Relaxed point defects in Mg8ZnN6 (P63/mcm)

Each is one defect in a periodic cell, named by the atoms that it adds and removes. Nearby atoms may have rearranged, and its site needn't be the most stable one. Unless it was free, the lattice is the bulk crystal's, which may come from another functional.

Sn in place of one N atom (Mg48N35SnZn6, charge +1, atomic moments summing to 1.3 μB), loosely relaxed in r2SCAN:
90
Lattice="8.9121 5.1454 0 0 10.2908 0 0 0 12.1677" pbc="T T T"
N 5.944 3.437 0.001
N 5.898 6.835 0.001
Sn 8.901 8.557 0.001
N 0 10.212 0.001
N 3.014 11.981 0.001
Mg 4.942 5.164 0.977
Mg 2.016 6.861 1.047
Mg 4.929 8.62 1.046
Mg 1.965 10.263 1.045
Mg 4.943 11.988 0.967
Mg 7.944 13.719 0.975
Mg 2.395 3.464 1.105
Mg 7.755 6.497 1.104
Mg 7.679 10.621 1.104
Mg 8.91 8.579 2.872
Mg 5.94 3.43 3.04
N 4.945 5.153 3.049
N 4.95 12.001 3.041
N 7.929 13.731 3.048
N 2.03 3.447 3.101
Zn 2.982 5.166 3.144
N 7.907 6.816 3.101
N 2.001 6.856 3.096
N 4.949 8.601 3.096
Zn 0.009 10.276 3.144
N 1.963 10.282 3.096
Zn 5.92 10.295 3.141
N 7.886 10.333 3.103
Mg 0.023 6.873 3.164
Mg 5.92 6.878 3.178
Mg 2.97 8.578 3.176
Mg 2.967 11.982 3.17
Mg 1.952 3.458 5.122
Mg 4.93 5.134 5.127
Mg 7.961 6.872 5.12
Mg 7.911 10.253 5.123
Mg 4.972 11.995 5.117
Mg 7.924 13.747 5.126
Mg 1.995 6.831 5.157
Mg 4.976 8.603 5.159
Mg 1.945 10.299 5.158
N 0 0.001 6.084
N 0 3.428 6.082
N 2.968 5.145 6.08
N 0.002 6.859 6.083
N 5.944 6.859 6.084
N 2.971 8.576 6.076
N 5.937 10.293 6.083
N 2.973 12.003 6.084
N 5.94 13.716 6.084
Mg 0.951 1.724 7.045
Mg 3.937 3.457 7.003
Mg 0.999 5.103 7.042
Mg 6.965 5.143 7.005
Mg 3.939 6.846 7.038
Mg 0.991 8.598 7.041
Mg 6.961 8.604 7.044
Mg 3.981 10.271 7.045
Mg 6.92 11.97 7.007
Mg 2.99 1.727 8.992
Zn 2.99 5.142 9.019
Mg 5.945 6.832 8.997
Zn 5.93 10.304 9.025
Mg 8.888 12.016 8.982
Mg 5.941 13.718 8.993
Zn 8.902 15.414 9.023
N 1.004 1.66 9.065
N 3.962 3.447 9.066
N 6.949 5.127 9.067
N 1.024 5.181 9.061
N 3.959 6.847 9.115
N 0.984 8.575 9.118
Mg 2.972 8.575 9.13
N 6.883 8.582 9.066
N 3.967 10.291 9.123
N 6.911 11.992 9.069
Mg 0.002 3.429 9.293
Mg 1.166 1.343 11.062
Mg 3.979 3.451 11.116
Mg 6.954 5.112 11.115
Mg 1.227 5.479 11.054
Mg 6.521 8.613 11.064
Mg 6.886 12 11.12
Mg 3.974 6.84 11.188
Mg 0.968 8.572 11.19
Mg 3.971 10.31 11.196
N 3.039 5.182 12.165
N 2.968 8.57 12.161
N 5.875 10.326 12.164
N 8.911 12.052 12.165

Sn in place of one N atom (Mg48N35SnZn6, charge +3), loosely relaxed in r2SCAN:
90
Lattice="8.9121 5.1454 0 0 10.2908 0 0 0 12.1677" pbc="T T T"
N 5.925 10.251 0.032
N 2.97 5.107 0.056
N 2.956 8.528 0.152
N 8.898 8.549 0.195
N 5.966 13.664 0.284
Mg 1.984 10.411 0.552
Mg 2.058 3.342 0.925
Mg 4.952 5.197 0.904
Mg 1.851 6.727 0.921
Mg 7.876 6.731 0.946
Mg 5.085 8.497 0.947
Mg 4.745 11.847 0.899
Mg 8.179 13.667 0.918
Mg 7.863 10.372 0.959
Mg 6.131 13.59 2.526
Mg 2.934 8.665 2.553
Mg 8.87 8.562 2.748
N 1.913 7.015 3.024
N 4.881 8.536 3.028
Zn 5.895 10.248 3.042
N 7.852 10.262 3.044
Sn 2.505 11.341 3.029
N 8.03 13.673 3.028
N 1.929 3.133 3.058
N 4.999 5.021 3.069
Zn 8.683 5.121 3.148
Zn 3.362 5.933 3.057
N 7.946 6.832 3.054
N 4.768 12.014 3.061
Mg 5.984 6.867 3.335
Mg 3.79 3.459 3.418
Mg 8.889 11.921 3.362
Mg 4.789 8.632 5.126
Mg 7.838 10.129 5.132
Mg 7.828 13.731 5.147
Mg 1.805 3.34 5.198
Mg 5.043 5.053 5.248
Mg 2.03 6.928 5.162
Mg 8.033 6.867 5.175
Mg 4.944 11.925 5.197
Mg 1.981 10.201 5.404
N 2.979 5.086 5.941
N 5.938 6.834 5.903
N 8.886 11.954 5.893
N 5.898 10.242 6.06
N 8.891 15.392 6.106
N 8.871 8.537 6.244
N 2.959 11.989 6.199
N 5.931 13.669 6.199
N 2.944 8.525 6.31
Mg 1.005 5.197 7.031
Mg 3.836 3.386 7.094
Mg 7.012 5.195 7.113
Mg 4.001 6.746 7.07
Mg 0.823 8.488 7.098
Mg 6.775 8.512 7.064
Mg 6.956 11.882 7.06
Mg 1.028 1.608 7.155
Mg 4.025 10.362 7.153
Mg 2.949 8.535 8.859
Mg 8.878 8.555 8.858
Mg 5.924 13.688 8.908
N 0.946 1.686 9.139
N 3.951 3.435 9.129
N 0.988 5.105 9.099
Zn 2.952 5.116 9.125
N 6.941 5.095 9.146
N 3.938 6.811 9.13
N 0.958 8.522 9.114
N 6.903 8.535 9.132
N 3.974 10.231 9.139
Zn 5.948 10.246 9.132
N 6.897 11.957 9.134
Zn 0.011 10.25 9.172
Mg 5.926 6.807 9.339
Mg 8.878 11.946 9.319
Mg 2.965 11.976 9.395
Mg 0.823 1.798 11.122
Mg 1.057 8.534 11.119
Mg 4.078 10.109 11.118
Mg 3.997 3.488 11.156
Mg 1.001 5.006 11.168
Mg 6.978 5.006 11.187
Mg 3.849 6.833 11.185
Mg 6.997 8.605 11.188
Mg 6.816 11.995 11.21
N 2.978 1.731 11.797
N -0.001 6.81 12.022
N 5.948 6.807 12.068
N 0.008 10.255 12.092

Sn in place of one N atom (Mg48N35SnZn6, atomic moments summing to 0.7 μB), loosely relaxed in r2SCAN:
90
Lattice="8.9121 5.1454 0 0 10.2908 0 0 0 12.1677" pbc="T T T"
N 5.943 3.441 0.012
N 3.036 5.183 0
N -0.001 6.927 0.009
Sn 8.899 8.577 0
N 3.056 11.956 -0.001
Mg 4.934 5.168 0.963
Mg 2.014 6.861 1.027
Mg 4.933 8.629 1.026
Mg 1.97 10.267 1.029
Mg 4.935 11.983 0.968
Mg 7.95 13.724 0.964
Mg 2.331 3.417 1.059
Mg 7.786 6.525 1.082
Mg 7.669 10.564 1.067
Mg 8.908 8.581 2.829
Mg 5.943 3.435 3.018
N 4.944 5.155 3.042
N 7.931 13.734 3.046
N 2.03 3.443 3.094
Zn 2.977 5.153 3.109
N 7.906 6.816 3.098
Mg 0.017 6.869 3.116
N 1.999 6.852 3.085
Mg 5.922 6.88 3.141
N 4.947 8.605 3.085
Zn 0.01 10.28 3.131
N 1.967 10.282 3.088
Zn 5.922 10.301 3.135
N 7.882 10.335 3.102
N 4.952 12.008 3.052
Mg 2.968 8.575 3.162
Mg 2.97 11.986 3.152
Mg 1.949 3.461 5.113
Mg 4.93 5.138 5.115
Mg 1.986 6.824 5.147
Mg 7.958 6.877 5.113
Mg 4.977 8.605 5.147
Mg 7.916 10.26 5.117
Mg 4.975 12.002 5.122
Mg 7.923 13.744 5.119
Mg 1.943 10.303 5.151
N 2.971 1.716 6.081
N 5.941 3.435 6.096
N 2.97 5.147 6.083
N 8.91 5.147 6.079
N -0.001 6.863 6.097
N 5.939 6.862 6.072
N 2.969 8.575 6.064
N 8.911 8.577 6.084
N 5.938 10.293 6.082
Mg 3.934 3.459 7.014
Mg 6.966 5.158 7.016
Mg 3.941 6.848 7.046
Mg 0.991 8.603 7.048
Mg 6.956 8.599 7.049
Mg 3.976 10.273 7.042
Mg 6.917 11.972 7.015
Mg 0.949 1.726 7.051
Mg 0.998 5.104 7.052
Mg 2.988 1.727 9.007
Mg 5.942 3.434 9.01
Zn 2.983 5.143 9.04
Mg 5.945 6.844 9.041
Zn 5.925 10.306 9.028
Mg 8.888 12.016 9.008
N 1.006 1.666 9.069
N 3.962 3.448 9.076
N 6.95 5.135 9.078
N 1.021 5.182 9.067
N 3.957 6.847 9.12
N 0.982 8.578 9.12
N 6.876 8.59 9.064
N 3.963 10.29 9.112
N 6.908 11.997 9.077
Zn 8.911 15.427 9.052
Mg 2.969 8.574 9.153
Mg 8.908 8.577 9.339
Mg 1.171 1.413 11.107
Mg 3.974 3.446 11.136
Mg 6.957 5.115 11.134
Mg 1.191 5.447 11.084
Mg 6.569 8.67 11.095
Mg 6.882 12.001 11.137
Mg 3.971 6.837 11.2
Mg 0.961 8.578 11.2
Mg 3.975 10.322 11.195
N 2.968 8.571 12.15
N 5.892 6.831 12.157
N 0.002 10.205 12.163
N 5.832 10.358 12.166

Sn in place of one N atom (Mg48N35SnZn6, charge +2, atomic moments summing to 0.6 μB), loosely relaxed in r2SCAN:
90
Lattice="8.9121 5.1454 0 0 10.2908 0 0 0 12.1677" pbc="T T T"
N 5.919 10.323 0.032
N 2.946 1.756 0.129
N 2.954 5.176 0.059
N 8.887 12.034 0.175
N 5.962 6.882 0.255
Mg 1.958 10.185 0.58
Mg 1.851 3.539 0.926
Mg 4.936 5.078 0.899
Mg 8.19 6.891 0.92
Mg 2.024 6.963 0.922
Mg 4.755 8.742 0.957
Mg 7.864 10.221 0.967
Mg 5.06 12.072 0.958
Mg 7.857 13.863 0.958
Mg 6.185 6.918 2.534
Mg 2.935 11.91 2.631
Mg 8.847 12.054 2.785
N 1.903 3.29 3.035
N 8.053 6.859 3.021
Sn 2.431 9.298 3.043
Zn 5.9 10.316 3.049
N 7.873 10.331 3.042
N 4.897 12.048 3.037
N 7.894 13.784 3.046
Zn 3.3 4.43 3.068
Zn 8.91 5.151 3.083
N 4.959 5.279 3.061
N 1.925 7.161 3.055
N 4.98 8.5 3.064
Mg 5.951 3.445 3.346
Mg 3.818 6.921 3.289
Mg 8.861 8.633 3.337
Mg 7.831 6.804 5.117
Mg 7.841 10.443 5.124
Mg 4.787 11.935 5.125
Mg 8.028 13.753 5.144
Mg 2.008 3.359 5.17
Mg 5.002 5.259 5.239
Mg 1.833 6.944 5.182
Mg 4.954 8.639 5.168
Mg 1.969 10.372 5.421
N 5.918 3.461 5.901
N 8.874 8.611 5.909
N 2.957 5.183 5.976
N 5.9 10.328 6.065
N 8.88 5.179 6.152
N 5.927 6.889 6.229
N 2.951 8.576 6.221
N 8.868 12.045 6.212
N 2.937 1.758 6.317
Mg 0.995 5.093 7.033
Mg 6.782 12.067 7.05
Mg 0.8 1.789 7.101
Mg 3.99 3.533 7.064
Mg 6.987 5.087 7.11
Mg 3.829 6.893 7.105
Mg 6.956 8.67 7.052
Mg 4.03 10.191 7.15
Mg 1.004 8.652 7.151
Mg 2.944 1.737 8.844
Mg 5.915 6.879 8.905
Mg 8.866 12.013 8.892
N 0.952 1.753 9.11
N 3.928 3.461 9.123
N 0.978 5.171 9.108
Zn 2.944 5.159 9.129
N 6.926 5.175 9.144
N 3.94 6.839 9.143
N 0.936 8.583 9.139
N 6.892 8.602 9.135
N 3.969 10.328 9.142
Zn 5.943 10.313 9.134
N 6.889 12.028 9.126
Zn 8.908 5.17 9.165
Mg 5.914 3.47 9.339
Mg 8.871 8.622 9.327
Mg 2.95 8.592 9.386
Mg 1.051 1.732 11.11
Mg 0.815 8.505 11.124
Mg 4.057 10.436 11.129
Mg 3.84 3.436 11.18
Mg 0.995 5.269 11.178
Mg 6.96 5.278 11.18
Mg 3.995 6.805 11.175
Mg 6.808 8.567 11.221
Mg 6.975 11.969 11.195
N 2.966 8.559 11.817
N 8.905 5.175 12.047
N 8.907 8.617 12.02
N 5.926 3.47 12.056

Ge in place of one N atom (GeMg48N35Zn6, charge -1), loosely relaxed in r2SCAN:
90
Lattice="8.9121 5.1454 0 0 10.2908 0 0 0 12.1677" pbc="T T T"
N 5.94 3.429 0.003
N 5.867 6.818 0.002
N 3.041 11.964 0
Mg 2.223 3.465 1
Mg 4.93 5.168 0.957
Mg 7.827 6.634 0.999
Mg 2.018 6.859 1.008
Mg 4.939 8.612 1.008
Mg 1.96 10.265 1.009
Mg 7.776 10.487 0.998
Mg 4.945 11.979 0.956
Mg 7.952 13.729 0.956
Mg 0 3.43 2.755
Mg 5.942 3.431 3.013
N 4.942 5.149 3.045
N 4.955 12 3.043
N 7.93 13.731 3.045
N 2.021 3.444 3.073
Zn 2.975 5.147 3.081
N 7.911 6.823 3.072
Mg 0.012 6.864 3.087
N 1.997 6.853 3.075
Mg 5.932 6.868 3.086
Mg 2.97 8.577 3.138
N 4.952 8.597 3.076
Zn -0.001 10.288 3.079
N 1.965 10.285 3.076
Zn 5.938 10.295 3.079
N 7.893 10.322 3.069
Mg 2.969 11.995 3.085
Mg 1.944 3.456 5.097
Mg 4.929 5.14 5.113
Mg 1.985 6.821 5.14
Mg 7.961 6.88 5.096
Mg 4.984 8.601 5.141
Mg 7.92 10.247 5.095
Mg 1.945 10.31 5.141
Mg 4.969 11.99 5.111
Mg 7.928 13.745 5.113
N 0 0.003 6.082
N 2.97 1.715 6.085
N 5.941 3.43 6.088
N 2.967 5.143 6.082
N 0 6.859 6.082
N 5.942 6.86 6.084
N 2.969 8.574 6.074
N 8.911 8.575 6.081
N 5.945 10.288 6.083
Mg 3.928 3.452 7.024
Mg 6.968 5.156 7.024
Mg 6.926 11.964 7.025
Mg 0.947 1.734 7.068
Mg 0.992 5.098 7.068
Mg 3.941 6.841 7.052
Mg 0.984 8.597 7.052
Mg 6.969 8.599 7.069
Mg 3.982 10.279 7.052
Mg 5.94 3.429 9.033
N 1 1.672 9.093
Mg 2.979 1.72 9.073
N 3.959 3.445 9.089
Zn 2.972 5.146 9.085
N 6.947 5.133 9.09
N 1.018 5.171 9.093
N 3.957 6.846 9.12
Mg 5.944 6.848 9.071
N 0.984 8.58 9.119
N 6.891 8.583 9.093
Zn 0.002 10.285 9.084
N 3.969 10.288 9.121
Zn 5.936 10.29 9.087
N 6.914 11.993 9.09
Mg 8.901 12.009 9.074
Mg 2.97 8.573 9.157
Mg -0.001 3.43 9.409
Mg 1.084 1.484 11.164
Mg 3.971 3.456 11.156
Mg 6.952 5.114 11.157
Mg 1.139 5.339 11.165
Mg 3.97 6.827 11.208
Mg 0.96 8.58 11.207
Mg 6.688 8.6 11.166
Mg 3.981 10.31 11.207
Mg 6.896 11.995 11.158
Ge 0.003 3.426 12.164
N 3.054 5.19 12.165
N 0 6.944 12.165
N 2.971 8.576 12.159
N 0.001 10.194 12.166
N 5.86 10.336 12.166

Ge in place of one N atom (GeMg48N35Zn6, charge +3), loosely relaxed in r2SCAN:
90
Lattice="8.9121 5.1454 0 0 10.2908 0 0 0 12.1677" pbc="T T T"
N 5.919 10.25 0.043
N 2.97 5.109 0.071
N 2.951 8.553 0.15
N 8.899 8.547 0.199
N 5.962 13.66 0.289
Mg 1.991 10.45 0.632
Mg 2.057 3.309 0.918
Mg 4.954 5.195 0.905
Mg 7.86 6.748 0.946
Mg 1.867 6.768 0.93
Mg 4.725 11.835 0.9
Mg 8.17 13.659 0.917
Mg 5.052 8.496 0.953
Mg 7.87 10.362 0.964
Mg 6.113 13.572 2.528
Mg 2.921 8.756 2.647
Mg 8.894 8.533 2.755
N 1.944 2.943 3.046
N 1.926 7.049 3.032
N 4.877 8.528 3.037
Zn 5.901 10.236 3.041
N 7.867 10.244 3.047
Ge 2.637 11.371 2.993
N 8.018 13.655 3.026
N 4.997 5.019 3.067
Zn 8.618 5.116 3.117
Zn 3.402 6.002 3.051
N 7.932 6.83 3.052
N 4.706 11.994 3.053
Mg 3.754 3.476 3.387
Mg 5.983 6.869 3.351
Mg 8.9 11.913 3.358
Mg 4.797 8.636 5.133
Mg 7.843 10.129 5.134
Mg 7.837 13.723 5.144
Mg 1.815 3.287 5.198
Mg 5.04 5.038 5.244
Mg 2.03 6.926 5.163
Mg 8.035 6.868 5.171
Mg 4.92 11.922 5.192
Mg 2.016 10.265 5.312
N 2.977 5.076 5.928
N 5.939 6.829 5.899
N 8.893 11.955 5.89
N 5.898 10.245 6.057
N 8.908 15.4 6.067
N 8.875 8.531 6.235
N 2.956 11.99 6.209
N 5.937 13.666 6.197
N 2.949 8.539 6.28
Mg 1.009 5.186 7.023
Mg 3.837 3.384 7.097
Mg 7.018 5.192 7.103
Mg 4.003 6.748 7.063
Mg 0.862 8.522 7.073
Mg 6.781 8.514 7.065
Mg 6.957 11.885 7.056
Mg 1.03 1.59 7.158
Mg 4.009 10.356 7.15
Mg 2.957 8.534 8.875
Mg 8.879 8.557 8.871
Mg 5.929 13.687 8.912
N 0.944 1.685 9.143
N 3.955 3.436 9.133
N 0.99 5.107 9.101
Zn 2.95 5.114 9.124
N 6.947 5.096 9.144
N 3.941 6.807 9.125
N 0.966 8.533 9.108
N 6.901 8.538 9.133
N 3.973 10.234 9.141
Zn 5.944 10.252 9.132
N 6.902 11.958 9.135
Zn 0.012 10.251 9.166
Mg 5.929 6.807 9.337
Mg 8.886 11.958 9.307
Mg 2.963 11.979 9.394
Mg 0.823 1.784 11.127
Mg 1.066 8.568 11.129
Mg 4.055 10.114 11.125
Mg 3.997 3.489 11.16
Mg 1.005 5.018 11.181
Mg 6.982 5.01 11.191
Mg 3.851 6.833 11.184
Mg 6.982 8.61 11.193
Mg 6.818 11.989 11.214
N 2.967 1.736 11.801
N 0.004 6.815 12.031
N 5.94 6.808 12.065
N 0.011 10.265 12.129

Ge in place of one N atom (GeMg48N35Zn6, atomic moments summing to 0.6 μB), loosely relaxed in r2SCAN:
90
Lattice="8.9121 5.1454 0 0 10.2908 0 0 0 12.1677" pbc="T T T"
N 5.852 6.909 0.005
N 3.016 12.028 0.014
Mg 2.005 3.491 1.024
Mg 4.882 5.153 1.027
Mg 2.03 6.804 1.023
Mg 7.755 7.072 1.008
Mg 4.949 8.584 0.969
Mg 2.246 10.227 1.012
Mg 7.905 10.283 0.966
Mg 4.962 11.992 0.966
Mg 7.792 13.477 1.034
Zn 8.908 15.432 2.736
Zn 5.941 10.29 3.044
N 7.906 10.29 3.044
N 4.957 11.992 3.042
Mg 2.968 1.72 3.082
Mg 0.004 3.432 3.103
N 1.99 3.448 3.08
Mg 5.927 3.432 3.127
Zn 2.969 5.141 3.132
N 4.927 5.145 3.084
Mg 0.011 6.847 3.115
N 1.994 6.839 3.081
Mg 5.927 6.855 3.114
N 7.908 6.875 3.059
Mg 2.976 8.559 3.143
N 4.961 8.591 3.051
N 1.999 10.283 3.057
N 7.91 13.698 3.068
Mg 1.988 3.433 5.144
Mg 4.941 5.146 5.149
Mg 1.978 6.843 5.145
Mg 7.954 6.792 5.093
Mg 4.973 8.602 5.121
Mg 1.905 10.298 5.092
Mg 7.889 10.293 5.117
Mg 4.959 11.972 5.114
Mg 7.96 13.782 5.098
N 2.968 5.141 6.083
N 0 6.86 6.083
N 5.94 6.857 6.093
N 2.966 8.571 6.068
N 8.909 8.569 6.075
N 0 10.288 6.08
N 5.94 10.288 6.076
N 2.967 12.002 6.093
N 5.939 13.717 6.071
Mg 3.947 3.457 7.046
Mg 1.02 5.136 7.043
Mg 3.934 6.826 7.04
Mg 6.93 8.585 7.013
Mg 3.968 10.282 7.011
Mg 6.922 11.996 7.013
Mg 0.946 1.649 7.065
Mg 7.005 5.132 7.067
Mg 0.954 8.638 7.067
Mg 5.936 6.871 9.015
Mg 2.985 8.573 9.046
Mg 8.897 8.583 9.045
Zn 5.941 10.291 9.031
Mg 2.983 11.998 9.034
N 0.999 1.731 9.094
N 3.953 3.438 9.118
N 1.004 5.14 9.115
Zn 2.969 5.141 9.116
N 6.91 5.145 9.103
N 3.951 6.837 9.11
N 1.004 8.554 9.101
N 6.915 8.592 9.078
N 3.983 10.284 9.077
N 6.921 11.983 9.079
Mg 8.906 11.998 9.054
Mg 5.942 13.709 9.073
Zn 0.001 10.286 9.424
Mg 1.118 1.948 11.128
Mg 6.662 5.202 11.149
Mg 6.881 8.625 11.135
Mg 4.028 10.276 11.134
Mg 6.905 11.94 11.134
Mg 3.948 3.436 11.194
Mg 1.004 5.143 11.193
Mg 3.956 6.849 11.191
Mg 1.153 8.352 11.151
N 5.894 13.692 12.149
N 2.97 5.135 12.166
N 3.054 8.523 12.154
N 8.91 8.636 12.165
N 5.94 10.294 12.161
N 8.911 11.934 12.163
Ge 8.909 15.429 12.158

Ge in place of one N atom (GeMg48N35Zn6, charge +2, atomic moments summing to 0.6 μB), loosely relaxed in r2SCAN:
90
Lattice="8.9121 5.1454 0 0 10.2908 0 0 0 12.1677" pbc="T T T"
N 5.928 10.328 0.034
N 2.947 5.179 0.069
N 2.948 1.728 0.154
N 8.883 12.042 0.179
N 5.967 6.877 0.251
Mg 1.958 10.153 0.615
Mg 1.864 3.513 0.938
Mg 4.923 5.091 0.909
Mg 8.187 6.886 0.922
Mg 2.016 6.993 0.908
Mg 4.775 8.764 0.989
Mg 7.876 10.219 0.972
Mg 5.061 12.075 0.969
Mg 7.833 13.878 0.956
Mg 6.195 6.914 2.555
Mg 2.936 11.834 2.665
Mg 8.833 12.086 2.769
N 1.925 3.257 3.042
N 8.072 6.848 3.023
N 1.897 7.325 3.039
Ge 2.212 9.304 2.989
N 7.916 10.343 3.046
N 4.894 12.031 3.048
N 7.849 13.795 3.042
Zn 3.26 4.472 3.085
Zn 8.898 5.138 3.119
N 4.909 5.331 3.067
N 5.066 8.525 3.06
Zn 5.935 10.325 3.059
Mg 3.796 7.051 3.235
Mg 8.877 8.628 3.33
Mg 5.907 3.466 3.357
Mg 7.835 6.812 5.124
Mg 4.973 8.652 5.148
Mg 7.86 10.444 5.125
Mg 4.802 11.935 5.131
Mg 8.007 13.745 5.142
Mg 2.009 3.342 5.169
Mg 4.976 5.295 5.231
Mg 1.834 6.974 5.171
Mg 1.979 10.317 5.346
N 5.903 3.47 5.891
N 8.882 8.605 5.914
N 2.945 5.187 5.973
N 8.881 5.168 6.132
N 5.911 10.332 6.07
N 5.93 6.894 6.24
N 2.957 8.584 6.187
N 8.871 12.05 6.215
N 2.939 1.732 6.283
Mg 1.006 5.093 7.029
Mg 0.824 1.754 7.085
Mg 3.991 3.534 7.056
Mg 6.978 5.087 7.099
Mg 3.825 6.912 7.104
Mg 1.004 8.663 7.145
Mg 6.962 8.673 7.053
Mg 4.019 10.193 7.141
Mg 6.786 12.063 7.053
Mg 2.948 1.733 8.858
Mg 5.916 6.882 8.894
Mg 8.873 12.01 8.888
N 0.957 1.739 9.106
N 3.926 3.459 9.122
N 0.983 5.167 9.111
Zn 2.948 5.163 9.132
N 6.921 5.172 9.139
N 3.94 6.845 9.146
N 0.939 8.584 9.137
N 6.897 8.601 9.137
N 3.97 10.325 9.143
Zn 5.945 10.31 9.131
N 6.894 12.026 9.128
Zn 8.897 5.165 9.161
Mg 5.913 3.466 9.337
Mg 8.879 8.612 9.311
Mg 2.949 8.594 9.401
Mg 1.054 1.712 11.116
Mg 0.797 8.512 11.122
Mg 4.059 10.432 11.139
Mg 3.844 3.435 11.186
Mg 1 5.257 11.185
Mg 6.949 5.286 11.179
Mg 4.009 6.815 11.185
Mg 6.814 8.565 11.224
Mg 6.975 11.964 11.198
N 2.975 8.564 11.835
N 0.004 3.464 12.031
N 5.913 3.474 12.059
N 8.903 5.17 12.054

Ge in place of one N atom (GeMg48N35Zn6, charge +1), loosely relaxed in r2SCAN:
90
Lattice="8.9121 5.1454 0 0 10.2908 0 0 0 12.1677" pbc="T T T"
N 2.928 5.178 0.046
N 5.93 10.324 0.029
N 2.937 1.72 0.144
N 8.871 12.047 0.144
N 5.961 6.858 0.232
Mg 1.937 10.145 0.659
Mg 1.873 3.512 0.942
Mg 4.861 5.09 0.936
Mg 8.191 6.874 0.911
Mg 2.002 6.992 0.911
Mg 4.853 8.764 1.048
Mg 7.885 10.243 0.98
Mg 5.027 12.05 0.974
Mg 7.809 13.869 0.956
Mg 6.247 6.792 2.592
Mg 2.905 11.909 2.724
Mg 8.824 12.12 2.819
N 1.925 3.345 3.038
N 8.136 6.784 3.005
N 1.924 7.068 3.049
Ge 2.322 9.312 3.002
Zn 0.131 10.229 3.01
N 7.949 10.364 3.047
N 4.882 12.01 3.05
N 7.783 13.819 3.032
Zn 2.914 4.92 3.091
N 4.811 5.372 3.067
N 5.354 8.491 3.096
Zn 5.968 10.35 3.07
Mg 3.862 7.261 3.215
Mg 5.812 3.503 3.304
Mg 8.855 8.609 3.28
Mg 2.016 3.355 5.143
Mg 7.866 6.779 5.091
Mg 7.882 10.433 5.121
Mg 4.812 11.933 5.131
Mg 7.967 13.774 5.111
Mg 4.932 5.301 5.202
Mg 1.856 6.959 5.18
Mg 5.066 8.649 5.154
Mg 1.993 10.278 5.336
N 5.883 3.477 5.91
N 8.887 8.594 5.93
N 2.932 5.179 6.007
N 8.881 5.157 6.138
N 5.93 10.333 6.094
N 2.961 8.563 6.224
N 8.866 12.053 6.199
N 2.941 1.72 6.267
N 5.937 6.883 6.255
Mg 1.008 5.087 7.034
Mg 6.801 12.064 7.046
Mg 0.838 1.742 7.072
Mg 3.979 3.53 7.051
Mg 6.959 5.098 7.089
Mg 3.839 6.902 7.111
Mg 0.977 8.647 7.135
Mg 6.994 8.655 7.062
Mg 4.026 10.177 7.137
Mg 2.951 1.721 8.868
Mg 5.919 6.882 8.905
Mg 8.866 12.005 8.915
N 0.96 1.729 9.101
N 3.917 3.454 9.12
N 0.98 5.163 9.114
Zn 2.948 5.165 9.141
N 6.907 5.166 9.138
N 0.927 8.581 9.131
N 6.906 8.598 9.144
N 3.97 10.312 9.146
Zn 5.943 10.304 9.131
N 6.887 12.023 9.126
Zn 8.88 5.161 9.158
N 3.946 6.841 9.155
Mg 5.904 3.46 9.311
Mg 8.888 8.602 9.318
Mg 2.936 8.583 9.369
Mg 1.056 1.691 11.114
Mg 0.797 8.524 11.121
Mg 3.844 3.425 11.185
Mg 0.996 5.256 11.187
Mg 6.918 5.275 11.185
Mg 4.011 6.831 11.195
Mg 6.824 8.563 11.229
Mg 4.041 10.38 11.153
Mg 6.954 11.967 11.199
N 2.962 8.563 11.836
N 0.002 3.46 12.026
N 8.887 5.165 12.027
N 5.884 3.466 12.073

B in place of one N atom (BMg48N35Zn6, charge +2), loosely relaxed in r2SCAN:
90
Lattice="8.9121 5.1454 0 0 10.2908 0 0 0 12.1677" pbc="T T T"
N 5.961 3.457 0.016
N 2.994 8.605 0.021
B 0.006 3.443 0.355
Mg 4.935 11.986 0.942
Mg 7.999 13.753 0.947
Mg 4.953 5.23 0.952
Mg 2.027 6.905 1.022
Mg 4.998 8.616 0.998
Mg 1.981 10.333 1
Mg 2.383 3.448 1.057
Mg 7.76 6.559 1.066
Mg 7.731 10.632 1.051
Mg 0.009 3.446 2.819
Mg 5.958 3.453 2.905
N 2.026 3.469 3.037
N 4.957 5.171 3.018
Mg 2.998 8.613 3.018
N 7.91 10.336 3.037
N 4.97 12.026 3.01
N 7.946 13.747 3.02
Zn 2.992 5.194 3.081
N 7.931 6.845 3.058
N 2.016 6.891 3.063
N 4.975 8.617 3.056
Zn 0.033 10.293 3.089
N 1.985 10.313 3.054
Zn 5.927 10.316 3.082
Mg 0.037 6.888 3.188
Mg 5.939 6.891 3.224
Mg 2.99 12.009 3.215
Mg 1.953 3.481 5.069
Mg 4.949 5.116 5.092
Mg 2.052 6.899 5.114
Mg 8.003 6.888 5.094
Mg 4.949 8.65 5.122
Mg 7.893 10.245 5.071
Mg 1.965 10.279 5.117
Mg 5.023 12.036 5.09
Mg 7.902 13.793 5.096
N 2.983 1.742 5.981
N 2.976 5.17 6.05
N 0.02 6.87 6.027
N 5.954 6.881 5.994
N 0.016 0.018 6.056
N 0.018 3.458 6.1
N 5.948 3.451 6.146
N 2.984 8.601 6.125
N 5.957 10.313 6.05
Mg 1.023 5.167 6.903
Mg 1.014 1.706 7.011
Mg 3.893 3.462 6.984
Mg 6.981 5.216 6.994
Mg 3.987 6.843 7.014
Mg 0.967 8.608 7.019
Mg 6.924 8.601 7.011
Mg 3.999 10.35 7.014
Mg 6.964 11.966 6.987
Mg 5.933 3.452 8.861
N 1.024 1.677 9.048
Zn 8.907 5.142 9.027
Zn 2.883 5.181 9.023
Mg 2.993 8.607 8.982
N 6.902 8.609 9.046
Zn 5.943 10.327 9.028
Mg 3.006 1.75 9.123
N 3.924 3.512 9.054
N 6.951 5.153 9.055
N 3.925 6.844 9.096
Mg 0.011 6.898 9.083
Mg 5.935 6.855 9.105
Mg 8.908 8.535 9.142
N 1.008 8.596 9.096
N 3.992 10.321 9.092
N 6.947 12.014 9.052
Mg 1.068 1.541 11.091
Mg 4.032 3.52 11.108
Mg 6.963 5.096 11.103
Mg 6.755 8.654 11.089
Mg 6.874 12.059 11.101
N 0.073 3.537 11.237
Mg 1.179 5.346 11.204
Mg 3.944 6.892 11.17
Mg 1.033 8.625 11.165
Mg 3.992 10.288 11.164
N 0.017 0.01 12.136
N 2.995 1.742 12.083
N 0.029 6.89 12.106
N 5.961 6.888 12.088
N 5.946 10.334 12.128
N 3.017 5.185 12.164
